Relaxed structures from a DFT study of a Si dangling bond (backed by two N and one O) near the interface of Si2N2O on Si(001)

They can include metastable forms and reference structures, such as a clean host or a free molecule. Learned potentials proposed many of the starting structures, and made any amorphous part.

A reaction's end (H10N51O25Si161, net moment 1 μB), relaxed in r2SCAN:
247
Lattice="11.5491 0 0 0 11.5491 0 -0.0578 0.2343 28.0609" pbc="T T T"
O 7.357 7.455 0.102
N 11.247 0.279 0.194
N 3.467 3.363 0.387
H 3.237 9.908 0.585
Si 9.474 3.925 0.707
Si 6.485 11.46 0.688
Si 1.312 0.404 0.883
Si 5.073 3.707 0.942
Si 5.884 7.603 0.852
Si 1.356 7.766 0.896
Si 9.636 0.108 1.004
Si 10.479 7.812 0.995
Si 2.028 4.052 1.14
Si 2.188 9.84 1.7
Si 5.776 1.802 2.107
Si 9.619 5.874 2.08
Si 5.943 9.616 2.107
Si 5.579 5.707 2.201
Si 9.478 2.079 2.253
Si 9.758 9.676 2.251
Si 1.637 2.12 2.423
Si 1.908 5.998 2.374
Si 3.893 9.748 3.405
Si 3.775 1.917 3.487
Si 7.64 5.811 3.451
Si 7.585 1.991 3.595
Si 11.462 5.78 3.605
Si 7.779 9.607 3.566
Si 11.321 2.048 3.741
Si 3.813 5.929 3.696
Si 0.038 9.748 3.668
Si 3.807 0.045 4.889
Si 3.814 3.88 4.871
Si 7.652 3.936 4.902
Si 7.675 7.7 4.916
Si 11.521 7.759 4.933
Si 3.844 7.89 4.929
Si 7.681 11.575 4.904
Si 11.495 0.087 5.023
Si 11.457 3.949 5.052
Si 1.911 0.071 6.303
Si 5.741 0.057 6.254
Si 1.911 3.891 6.272
Si 5.725 3.937 6.252
Si 9.525 3.933 6.341
Si 9.586 7.744 6.311
Si 1.91 7.779 6.287
Si 5.756 7.8 6.301
Si 9.554 11.595 6.34
Si 5.751 2.006 7.606
Si 1.926 5.819 7.619
Si 5.722 5.84 7.639
Si 1.912 1.995 7.655
Si 9.568 1.994 7.671
Si 9.574 5.832 7.698
Si 1.888 9.696 7.661
Si 5.752 9.722 7.663
Si 9.568 9.674 7.688
Si 3.84 2.018 8.993
Si 7.644 2.002 9.014
Si 11.52 1.995 8.998
Si 0 5.792 8.987
Si 3.813 5.813 9.017
Si 7.636 5.828 9.03
Si 3.822 9.711 9.021
Si 11.521 9.686 9.025
Si 7.647 9.717 9.055
Si 0.001 7.715 10.323
Si 3.821 7.75 10.333
Si -0.021 0.089 10.365
Si 3.834 0.122 10.366
Si 7.654 0.114 10.406
Si -0.01 3.891 10.4
Si 3.815 3.898 10.417
Si 7.654 3.895 10.412
Si 7.638 7.758 10.358
Si 9.609 7.719 11.632
Si 9.609 0.1 11.724
Si 1.912 0.158 11.723
Si 5.718 7.718 11.709
Si 1.916 7.75 11.695
Si 5.725 0.122 11.773
Si 1.893 3.889 11.814
Si 5.731 3.873 11.792
Si 9.605 3.884 11.759
Si 9.624 9.647 12.94
Si 1.91 9.735 12.952
Si 5.7 9.67 12.985
Si 5.749 5.806 13.114
Si 9.572 5.849 13.052
Si 1.927 5.861 13.115
Si 9.655 1.974 13.174
Si 1.894 1.989 13.262
Si 5.723 2.003 13.256
Si 7.673 9.539 14.204
Si 3.78 9.687 14.335
Si 0 9.814 14.268
Si 11.492 5.973 14.378
Si 7.737 1.933 14.528
Si 3.859 5.784 14.511
Si 7.68 5.769 14.467
Si 3.797 1.98 14.71
Si 11.516 2.03 14.682
Si -0.025 7.979 15.647
Si 7.674 11.363 15.595
Si 7.603 7.743 15.728
Si 3.788 7.789 15.712
Si 0.007 4.174 15.841
Si 7.832 3.884 15.901
Si 3.813 11.433 15.903
Si 11.441 11.484 15.925
Si 3.825 3.99 16.098
Si 9.563 8.21 16.9
Si 5.863 10.688 16.896
Si 1.853 7.843 17.048
Si 5.658 8.168 17.061
Si 5.925 3.662 17.242
Si 1.833 11.097 17.227
Si 9.383 11.113 17.169
Si 9.748 4.409 17.317
Si 1.804 4.621 17.318
N 1.904 9.427 17.929
O 9.325 0.995 18.016
N 1.682 6.285 18.006
N 9.115 9.58 18.046
N 6.137 2.19 18.271
H 10.081 3.339 18.278
O 5.332 7.252 18.427
O 1.492 3.491 18.486
Si 9.773 6.572 18.457
N 1.946 0.655 18.569
N 6.346 4.685 18.637
Si 6.204 0.493 18.725
N 8.267 7.147 19.09
Si 1.734 2.189 19.415
Si 5.517 5.964 19.422
Si 8.9 1.435 19.509
Si 6.69 3.257 19.524
Si 8.313 8.842 19.473
Si 3.351 0.337 19.649
N 11.024 7.043 19.633
Si 1.671 9.43 19.629
N 4.9 11.221 19.593
Si 1.113 6.538 19.66
N 7.536 0.463 19.883
N 3.394 2.04 19.929
H 7.925 6.668 19.918
O 6.829 9.375 19.924
N 8.291 2.998 19.993
N 4.115 5.123 19.977
O 0.1 9.649 19.998
N 2.115 7.89 20.298
O 10.158 1.106 20.47
N 2.58 10.584 20.512
Si 4.131 3.398 20.644
Si 10.86 8.407 20.704
Si 5.529 10.008 20.736
O 5.727 3.115 20.844
N 1.331 5.298 20.764
O 6.275 6.46 20.834
N 0.821 2.457 20.928
N 9.241 8.791 20.938
Si 2.994 5.453 21.217
N 4.738 8.585 21.413
Si 7.519 0.326 21.602
Si 10.908 1.947 21.655
Si 8.5 3.232 21.711
O 10.112 3.396 21.847
Si 1.328 3.881 21.765
N 3.051 3.859 21.844
Si 3.085 8.117 21.757
N 6.05 11.119 21.989
H 7.783 4.426 22.142
Si 5.91 7.447 22.1
O -0.01 8.216 22.172
Si 2.429 10.788 22.164
N 8.717 10.96 22.359
N 8.053 1.752 22.51
N 3.055 6.576 22.485
Si 8.688 9.285 22.482
O 1.087 11.51 22.611
O 3.634 11.711 22.644
N 7.174 8.464 22.739
N 2.58 9.273 22.915
Si 5.138 0.321 23.19
N 10.79 1.292 23.271
Si 9.156 0.694 23.437
N 5.193 2.025 23.382
H 6.084 2.503 23.411
N 0.815 4.261 23.433
N 5.37 6.409 23.469
H 6.803 8.784 23.634
Si 11.094 8.082 23.725
O 7.933 6.06 23.851
N 10.533 6.499 23.894
N 9.729 9.121 23.926
Si 0.945 0.884 24.002
N 2.25 2.086 23.964
Si 3.763 5.96 23.964
Si 3.902 2.611 24.29
N 3.513 4.302 24.389
Si 11.309 5.099 24.413
Si 1.907 3.634 24.614
Si 6.519 5.99 24.612
Si 2.245 9.314 24.564
Si 9.208 5.955 24.793
N 0.88 8.277 24.828
N 5.309 11.37 24.818
N 1.999 11.026 24.921
H 2.957 11.392 24.884
N 8.466 11.554 24.927
N 9.849 4.357 24.987
H 5.29 10.403 25.115
O 6.516 4.495 25.239
Si 9.227 10.056 25.29
N 3.158 6.743 25.387
O 0.428 1.129 25.564
O 3.485 9.218 25.675
O 6.459 7.162 25.753
N 0.549 5.618 25.899
Si 1.47 7.004 25.864
H 1.804 11.113 25.915
N 4.105 2.096 25.984
Si 5.373 0.984 26.091
N 6.804 1.968 26.174
O 8.933 6.695 26.216
O 8.146 9.207 26.174
O 10.488 10.581 26.201
N 1.675 3.38 26.31
Si 8.172 0.968 26.386
N 9.648 1.781 26.381
Si 9.699 3.47 26.431
Si 10.888 0.606 26.571
Si 6.833 3.647 26.612
Si 7.727 7.713 26.609
Si 3.541 7.886 26.634
Si 2.916 2.512 27.138
Si 0.756 4.477 27.237
N 8.325 3.957 27.363
N 1.975 7.668 27.375
O 5.406 11.632 27.457
O 5.73 4.248 27.588
H 10.024 8.195 27.643
O 2.303 1.101 27.744
N 10.76 3.972 27.675
O 4.718 7.942 27.703
N 8.079 0.259 28.023

A reaction's end (H10N51O25Si161, net moment 1 μB), relaxed in r2SCAN:
247
Lattice="11.5491 0 0 0 11.5491 0 -0.0578 0.2343 28.0609" pbc="T T T"
O 7.328 7.443 0.078
N 11.274 0.276 0.184
N 3.487 3.413 0.338
H 4.18 9.495 0.283
N 3.402 10.139 0.335
H 3.828 11.047 0.475
Si 9.483 3.916 0.733
Si 6.587 11.521 0.707
Si 5.092 3.719 0.942
Si 5.881 7.61 0.866
Si 9.679 0.118 1.02
Si 1.291 0.439 0.96
Si 1.314 7.796 0.961
Si 10.445 7.823 1.01
Si 2.064 4.078 1.156
Si 2.001 9.879 1.894
Si 5.789 1.824 2.12
Si 9.61 5.875 2.085
Si 5.975 9.649 2.113
Si 5.57 5.713 2.203
Si 9.503 2.084 2.273
Si 9.774 9.696 2.288
Si 1.89 6.016 2.396
Si 1.633 2.171 2.455
Si 7.632 5.831 3.449
Si 3.888 9.765 3.397
Si 3.78 1.94 3.499
Si 7.599 2.006 3.605
Si 11.442 5.799 3.627
Si 7.798 9.619 3.577
Si 0.155 9.742 3.6
Si 3.807 5.949 3.705
Si 11.325 2.061 3.779
Si 3.808 0.057 4.897
Si 3.809 3.898 4.887
Si 7.645 3.956 4.908
Si 7.666 7.712 4.931
Si 11.499 7.795 4.936
Si 3.844 7.913 4.937
Si 7.677 11.589 4.915
Si 11.496 0.062 5.005
Si 11.444 3.968 5.076
Si 1.901 0.084 6.301
Si 5.739 0.074 6.264
Si 9.565 0.057 6.333
Si 1.903 3.911 6.287
Si 5.721 3.954 6.263
Si 1.896 7.793 6.283
Si 5.75 7.814 6.313
Si 9.582 7.755 6.319
Si 9.511 3.953 6.358
Si 5.746 2.02 7.613
Si 1.918 5.841 7.625
Si 5.719 5.856 7.647
Si 1.905 2.006 7.657
Si 9.564 2.002 7.669
Si 9.562 5.852 7.709
Si 1.886 9.709 7.657
Si 5.746 9.735 7.668
Si 9.559 9.688 7.686
Si 3.833 2.031 8.996
Si 7.642 2.013 9.018
Si 11.513 2.008 9
Si -0.009 5.81 8.995
Si 3.806 5.826 9.022
Si 7.629 5.84 9.042
Si 3.815 9.722 9.023
Si 11.516 9.699 9.021
Si 7.644 9.728 9.056
Si -0.007 7.733 10.33
Si 3.815 7.763 10.338
Si 3.826 0.132 10.366
Si 7.648 0.123 10.409
Si 11.523 0.099 10.365
Si -0.017 3.905 10.404
Si 3.807 3.909 10.42
Si 7.649 3.906 10.421
Si 7.632 7.773 10.366
Si 9.603 7.733 11.642
Si 9.605 0.107 11.722
Si 1.905 0.17 11.72
Si 5.71 7.729 11.713
Si 1.908 7.764 11.697
Si 5.718 0.131 11.771
Si 1.885 3.9 11.813
Si 5.723 3.881 11.794
Si 9.601 3.894 11.764
Si 9.617 9.66 12.948
Si 1.902 9.748 12.952
Si 5.689 9.681 12.988
Si 5.742 5.815 13.114
Si 1.919 5.871 13.112
Si 9.571 5.859 13.058
Si 9.652 1.979 13.171
Si 1.886 1.998 13.259
Si 5.715 2.009 13.252
Si 7.662 9.546 14.208
Si 3.768 9.701 14.341
Si -0.003 9.826 14.275
Si 11.492 5.984 14.387
Si 7.731 1.932 14.522
Si 3.849 5.797 14.51
Si 7.673 5.772 14.467
Si 3.789 1.986 14.707
Si 11.511 2.034 14.684
Si 7.66 11.369 15.6
Si 7.599 7.745 15.726
Si 3.781 7.802 15.715
Si -0.018 7.992 15.655
Si 0.001 4.173 15.839
Si 7.825 3.878 15.892
Si 3.802 11.448 15.91
Si 11.441 11.494 15.936
Si 3.816 3.997 16.085
Si 9.563 8.213 16.892
Si 5.846 10.684 16.895
Si 1.857 7.86 17.064
Si 5.654 8.169 17.055
Si 5.91 3.651 17.216
Si 1.832 11.105 17.243
Si 9.377 11.113 17.159
Si 9.739 4.404 17.309
Si 1.802 4.616 17.304
O 9.307 0.993 18.017
N 1.679 6.282 18.007
N 1.906 9.449 17.974
N 9.115 9.581 18.049
N 6.099 2.183 18.274
H 10.074 3.347 18.288
Si 9.758 6.566 18.44
O 5.324 7.245 18.426
O 1.506 3.478 18.485
N 1.926 0.623 18.629
N 6.351 4.674 18.616
Si 6.154 0.486 18.722
N 8.255 7.144 19.084
Si 1.74 2.18 19.409
Si 5.519 5.944 19.389
Si 8.866 1.439 19.495
Si 6.673 3.251 19.506
Si 8.313 8.839 19.457
Si 1.093 6.531 19.637
N 11.008 7.033 19.639
N 4.85 11.195 19.616
Si 3.306 0.312 19.736
Si 1.631 9.463 19.665
N 7.497 0.477 19.885
N 4.118 5.084 19.941
H 7.924 6.665 19.915
O 6.843 9.393 19.93
N 3.382 2.019 19.971
N 8.271 3.002 19.986
O 0.058 9.654 20.017
N 2.089 7.899 20.281
O 10.132 1.132 20.467
Si 4.138 3.374 20.652
N 1.327 5.277 20.737
Si 10.838 8.391 20.705
Si 5.537 10.012 20.728
N 2.484 10.612 20.659
O 5.732 3.109 20.849
O 6.269 6.419 20.82
N 0.83 2.447 20.945
N 9.223 8.77 20.94
Si 2.992 5.42 21.153
N 4.764 8.562 21.346
Si 7.501 0.334 21.596
Si 10.88 2.012 21.609
Si 8.467 3.244 21.697
Si 3.129 8.083 21.655
O 10.083 3.441 21.83
Si 1.338 3.882 21.766
N 3.062 3.862 21.86
N 6.033 11.125 21.998
H 7.742 4.425 22.139
Si 5.921 7.431 22.061
O -0.018 8.218 22.179
Si 2.446 10.704 22.344
N 8.718 10.964 22.331
N 3.076 6.553 22.399
N 8.061 1.756 22.51
Si 8.665 9.285 22.466
N 7.161 8.447 22.731
O 3.619 11.687 22.748
N 2.702 9.141 22.932
Si 5.142 0.325 23.222
N 10.82 1.323 23.22
O 1.168 11.19 23.166
Si 9.154 0.684 23.416
N 5.146 2.045 23.382
H 6.032 2.533 23.423
N 0.807 4.273 23.421
N 5.364 6.39 23.442
Si 11.039 8.091 23.715
H 6.832 8.679 23.668
O 7.921 6.04 23.839
Si 3.754 5.956 23.87
N 10.509 6.499 23.905
N 9.681 9.114 23.919
Si 0.852 1.006 23.98
N 2.201 2.115 23.969
Si 3.871 2.616 24.325
Si 11.292 5.1 24.395
N 3.47 4.36 24.465
Si 2.433 8.695 24.489
Si 6.506 5.964 24.596
Si 1.866 3.671 24.65
Si 9.186 5.935 24.797
N 0.8 8.268 24.831
N 5.426 11.391 24.824
N 8.502 11.559 24.901
N 9.86 4.353 24.997
N 3.069 7.082 25.135
H 5.521 10.43 25.114
O 6.509 4.48 25.23
Si 9.181 10.036 25.292
O 0.655 0.606 25.54
O 6.42 7.136 25.729
O 3.263 9.413 25.739
N 0.618 5.554 25.876
Si 1.328 7.037 25.929
N 4.121 2.098 25.989
Si 5.443 1.018 26.072
N 6.882 1.986 26.114
O 8.04 9.198 26.111
O 8.899 6.691 26.207
N 9.818 1.741 26.252
N 1.611 3.282 26.312
O 10.39 10.487 26.289
Si 8.27 1.001 26.357
Si 9.759 3.433 26.437
Si 10.977 0.467 26.567
Si 6.874 3.64 26.605
Si 7.683 7.702 26.59
Si 3.476 8.014 26.657
Si 2.922 2.506 27.158
N 8.372 3.89 27.349
Si 0.773 4.433 27.277
N 1.97 7.628 27.397
H 2.943 10.456 27.464
O 5.509 11.706 27.456
O 5.78 4.237 27.591
O 4.719 7.979 27.637
H 9.999 8.185 27.648
N 10.774 3.973 27.694
O 2.322 1.139 27.832
N 8.159 0.326 27.992

A reaction's end (H10N51O25Si161, net moment 1 μB), relaxed in r2SCAN:
247
Lattice="11.5491 0 0 0 11.5491 0 -0.0578 0.2343 28.0609" pbc="T T T"
N 11.216 0.318 0.147
O 7.356 7.446 0.092
N 3.477 3.376 0.372
Si 9.478 3.917 0.7
Si 6.475 11.473 0.674
Si 1.248 0.6 0.783
Si 5.888 7.599 0.846
Si 5.082 3.714 0.939
Si 1.349 7.664 0.898
Si 9.62 0.11 0.992
Si 10.48 7.789 0.999
Si 2.037 4.045 1.138
H 1.771 10.766 1.315
Si 5.778 1.801 2.1
Si 9.618 5.856 2.082
Si 5.956 9.608 2.09
Si 9.471 2.071 2.247
Si 5.584 5.702 2.2
Si 9.755 9.668 2.241
Si 1.634 2.143 2.44
Si 1.906 5.961 2.397
Si 1.938 9.363 2.364
Si 3.781 1.883 3.478
Si 7.642 5.796 3.451
Si 3.969 9.665 3.474
Si 7.583 1.975 3.598
Si 11.452 5.765 3.615
Si 7.786 9.59 3.562
Si 11.309 2.023 3.741
Si 3.823 5.901 3.703
Si 0.035 9.703 3.688
Si 3.816 3.846 4.87
Si 7.648 3.919 4.904
Si 7.677 7.68 4.923
Si 3.816 11.563 4.891
Si 7.682 11.555 4.905
Si 11.49 0.069 5.026
Si 11.495 7.727 4.965
Si 3.886 7.83 4.986
Si 11.451 3.925 5.054
Si 1.91 3.868 6.269
Si 5.725 3.907 6.257
Si 9.519 3.911 6.345
Si 5.787 7.749 6.344
Si 9.574 7.713 6.338
Si 1.909 7.757 6.287
Si 1.912 11.595 6.3
Si 5.747 11.58 6.26
Si 9.556 11.574 6.342
Si 5.754 1.98 7.612
Si 1.927 5.797 7.618
Si 1.914 1.973 7.652
Si 9.566 1.97 7.672
Si 5.739 5.794 7.665
Si 9.564 5.802 7.713
Si 1.888 9.674 7.662
Si 5.757 9.695 7.671
Si 9.561 9.654 7.695
Si 3.841 1.999 8.993
Si 7.646 1.981 9.019
Si 11.521 1.975 8.994
Si 0.001 5.771 8.986
Si 3.814 5.79 9.019
Si 3.822 9.691 9.022
Si 11.52 9.669 9.024
Si 7.641 5.788 9.056
Si 7.648 9.699 9.064
Si 0.001 7.697 10.32
Si 3.821 7.73 10.332
Si 3.833 0.104 10.366
Si 7.654 0.096 10.412
Si -0.009 3.871 10.4
Si 3.814 3.878 10.42
Si 7.656 3.864 10.431
Si 7.638 7.736 10.361
Si -0.022 11.621 10.365
Si 9.61 7.703 11.631
Si 1.911 0.144 11.721
Si 1.915 7.735 11.692
Si 5.717 7.702 11.709
Si 9.61 11.635 11.725
Si 5.723 0.109 11.774
Si 1.892 3.873 11.815
Si 5.729 3.855 11.797
Si 9.611 3.863 11.765
Si 9.625 9.632 12.936
Si 1.909 9.721 12.947
Si 9.574 5.834 13.049
Si 5.699 9.656 12.981
Si 1.925 5.847 13.112
Si 5.748 5.791 13.113
Si 9.658 1.958 13.177
Si 1.893 1.976 13.261
Si 5.72 1.989 13.258
Si 7.673 9.527 14.198
Si 3.779 9.679 14.33
Si -0.001 9.804 14.263
Si 11.492 5.963 14.376
Si 7.737 1.924 14.525
Si 3.857 5.776 14.507
Si 7.681 5.759 14.463
Si 3.795 1.971 14.708
Si 11.517 2.019 14.683
Si -0.025 7.971 15.641
Si 7.673 11.353 15.586
Si 7.602 7.734 15.723
Si 3.787 7.783 15.706
Si 0.006 4.166 15.839
Si 7.833 3.876 15.898
Si 3.811 11.427 15.896
Si 11.441 11.475 15.919
Si 3.822 3.984 16.093
Si 9.562 8.204 16.893
Si 5.862 10.683 16.887
Si 1.853 7.842 17.04
Si 5.657 8.165 17.052
Si 5.922 3.662 17.231
Si 1.832 11.096 17.217
Si 9.382 11.108 17.16
Si 9.748 4.404 17.315
Si 1.803 4.621 17.312
N 1.904 9.427 17.92
O 9.322 0.993 18.003
N 1.682 6.286 17.999
N 9.115 9.575 18.039
N 6.132 2.191 18.262
H 10.086 3.337 18.28
O 5.33 7.256 18.422
O 1.49 3.497 18.485
Si 9.771 6.57 18.451
N 1.946 0.658 18.558
N 6.341 4.687 18.627
Si 6.203 0.495 18.711
N 8.265 7.144 19.086
Si 1.731 2.191 19.407
Si 5.516 5.966 19.413
Si 8.897 1.438 19.495
Si 6.685 3.259 19.513
Si 8.311 8.84 19.463
Si 3.35 0.341 19.636
Si 1.111 6.543 19.649
N 11.023 7.048 19.625
Si 1.669 9.434 19.617
N 4.899 11.225 19.582
N 7.534 0.466 19.871
N 3.39 2.043 19.922
H 7.925 6.666 19.915
O 6.828 9.377 19.913
N 8.286 3.001 19.982
N 4.112 5.128 19.969
O 0.098 9.656 19.986
N 2.113 7.895 20.289
O 10.155 1.112 20.457
N 2.58 10.588 20.499
Si 4.127 3.404 20.633
Si 10.859 8.414 20.693
Si 5.527 10.012 20.723
O 5.722 3.121 20.833
N 1.327 5.307 20.757
O 6.272 6.462 20.827
N 0.818 2.464 20.922
N 9.24 8.792 20.928
Si 2.991 5.46 21.208
N 4.736 8.591 21.402
Si 7.517 0.329 21.588
Si 10.903 1.953 21.642
Si 8.496 3.237 21.698
Si 3.083 8.126 21.744
O 10.108 3.401 21.836
Si 1.321 3.891 21.753
N 3.045 3.866 21.832
N 6.049 11.122 21.978
H 7.778 4.429 22.131
Si 5.909 7.455 22.088
Si 2.428 10.797 22.149
O -0.008 8.232 22.163
N 8.717 10.965 22.344
N 8.05 1.756 22.498
N 3.053 6.585 22.475
Si 8.685 9.29 22.468
O 1.088 11.522 22.595
O 3.632 11.72 22.633
N 7.17 8.474 22.726
N 2.579 9.283 22.902
Si 5.136 0.329 23.175
N 10.785 1.296 23.258
Si 9.15 0.699 23.423
N 5.197 2.033 23.356
H 6.089 2.509 23.377
N 0.815 4.282 23.427
N 5.369 6.422 23.461
H 6.79 8.807 23.613
Si 11.095 8.097 23.715
O 7.932 6.072 23.836
N 2.252 2.099 23.947
N 10.536 6.515 23.883
N 9.723 9.126 23.914
Si 0.943 0.899 23.983
Si 3.763 5.975 23.952
Si 3.909 2.627 24.259
N 3.52 4.315 24.366
Si 11.315 5.121 24.415
Si 2.246 9.33 24.549
Si 1.914 3.649 24.589
Si 6.519 6.002 24.6
Si 9.208 5.969 24.776
N 0.881 8.296 24.82
N 5.301 11.383 24.807
N 1.993 11.04 24.909
H 2.949 11.412 24.878
N 8.451 11.552 24.91
N 9.854 4.374 24.976
H 5.272 10.418 25.104
O 6.52 4.508 25.231
Si 9.217 10.059 25.275
N 3.157 6.753 25.383
O 0.428 1.156 25.546
O 6.455 7.173 25.743
O 3.491 9.233 25.656
N 0.533 5.655 25.912
Si 1.47 7.03 25.863
H 1.788 11.125 25.901
N 4.117 2.127 25.955
Si 5.367 0.998 26.076
N 6.797 1.978 26.161
O 8.93 6.702 26.202
O 8.147 9.213 26.174
O 10.485 10.594 26.172
N 9.629 1.795 26.327
N 1.685 3.425 26.285
Si 8.16 0.975 26.364
Si 9.697 3.481 26.413
Si 10.865 0.624 26.523
Si 6.835 3.656 26.601
Si 7.726 7.717 26.601
Si 3.554 7.903 26.618
Si 2.938 2.568 27.098
Si 0.754 4.496 27.233
N 8.328 3.961 27.353
N 1.99 7.713 27.369
O 5.386 11.65 27.448
O 5.734 4.253 27.581
H 10.04 8.169 27.641
O 2.297 1.155 27.681
N 10.765 3.958 27.663
O 4.718 7.98 27.7
N 8.07 0.269 28.005
